Relaxed structures from a DFT study of a free-standing (011) film of 8 cation layers cut from polar orthorhombic (Pca21) ZrO2; polar axis c, with 1 × (F⁻ added on the positive face and H⁺ added on the negative face) per 38 Å² cell

They can include metastable forms, forms that only their symmetry keeps from distorting, and reference structures, such as a clean host or a free molecule. Many lattices were held, and may come from another functional. Learned potentials proposed many of the starting structures, and made any amorphous part.

A film (1 F, 1 H, 32 O and 16 Zr atoms), relaxed in r2SCAN+rVV10:
50
Lattice="5.2732 0 0 0 7.1749 0 0 0 29.1" pbc="T T F"
F 5.226 6.761 6.993
O 4.04 1.735 8.716
Zr 0.112 0.149 8.813
O 1.326 1.821 8.789
O 3.563 4.444 9.228
O 0.878 5.292 9.197
Zr 0.012 3.409 9.282
Zr 2.767 1.672 10.339
O 3.97 6.977 10.37
Zr 2.463 5.383 10.556
O 1.326 0.139 10.693
O 4.475 2.707 11.041
O 1.639 3.388 10.973
O 3.88 5.15 12.233
Zr 5.069 7.087 12.275
O 1.251 5.465 12.513
O 3.254 0.959 12.568
Zr 0.16 3.622 12.594
O 0.666 1.553 13.136
O 4.016 3.365 14.096
Zr 2.801 5.261 14.094
Zr 2.464 1.726 14.245
O 1.413 3.65 14.343
O 4.585 6.419 14.328
O 1.949 6.915 14.917
O 3.846 1.565 15.876
Zr 5.081 3.424 15.99
Zr 0.139 7.139 16.033
O 1.2 1.831 16.142
O 3.305 4.623 16.142
O 0.66 5.138 16.659
O 4.017 6.915 17.634
Zr 2.763 1.66 17.706
Zr 2.429 5.3 17.816
O 1.385 0.022 17.946
O 4.535 2.859 17.996
O 1.889 3.329 18.465
O 3.811 5.154 19.462
Zr 5.086 6.976 19.452
O 3.332 1.024 19.691
O 1.191 5.387 19.745
Zr 0.059 3.526 19.832
O 0.678 1.514 20.207
Zr 2.699 5.159 21.229
Zr 2.392 1.675 21.294
O 3.883 3.273 21.299
O 4.603 6.335 21.489
O 1.425 3.574 21.57
O 2.077 6.976 22.047
H 0.058 6.504 22.107

A film (1 F, 1 H, 32 O and 16 Zr atoms), relaxed in r2SCAN+rVV10:
50
Lattice="5.2732 0 0 0 7.1749 0 0 0 29.2" pbc="T T F"
F 5.231 6.754 7.004
O 4.047 1.729 8.725
Zr 0.119 0.142 8.823
O 1.333 1.815 8.798
O 3.57 4.437 9.239
O 0.885 5.285 9.207
Zr 0.019 3.403 9.293
Zr 2.774 1.665 10.346
O 3.977 6.971 10.38
Zr 2.47 5.377 10.566
O 1.333 0.133 10.703
O 1.645 3.381 10.983
O 4.479 2.701 11.051
O 3.888 5.145 12.242
Zr 5.076 7.079 12.288
O 1.259 5.46 12.522
O 3.26 0.944 12.579
Zr 0.166 3.617 12.603
O 0.672 1.549 13.141
O 4.017 3.357 14.102
Zr 2.809 5.26 14.104
Zr 2.465 1.717 14.25
O 4.595 6.407 14.347
O 1.416 3.647 14.353
O 1.95 6.907 14.933
O 3.855 1.547 15.873
Zr 5.088 3.415 15.988
O 1.209 1.826 16.145
Zr 0.142 7.132 16.066
O 3.315 4.621 16.155
O 0.664 5.125 16.676
Zr 2.773 1.642 17.695
O 4.016 6.92 17.676
Zr 2.431 5.32 17.815
O 1.397 0.015 17.951
O 4.569 2.817 17.982
O 1.902 3.335 18.468
O 3.881 5.063 19.399
Zr 5.052 6.96 19.551
O 3.341 1.099 19.685
Zr 0.15 3.492 19.777
O 1.244 5.403 19.815
O 0.739 1.491 20.229
Zr 2.863 5.113 21.19
Zr 2.461 1.722 21.312
O 3.962 3.288 21.316
O 4.385 6.468 21.457
O 1.498 3.506 21.563
H 0.905 6.839 22.196
O 1.88 6.964 22.161
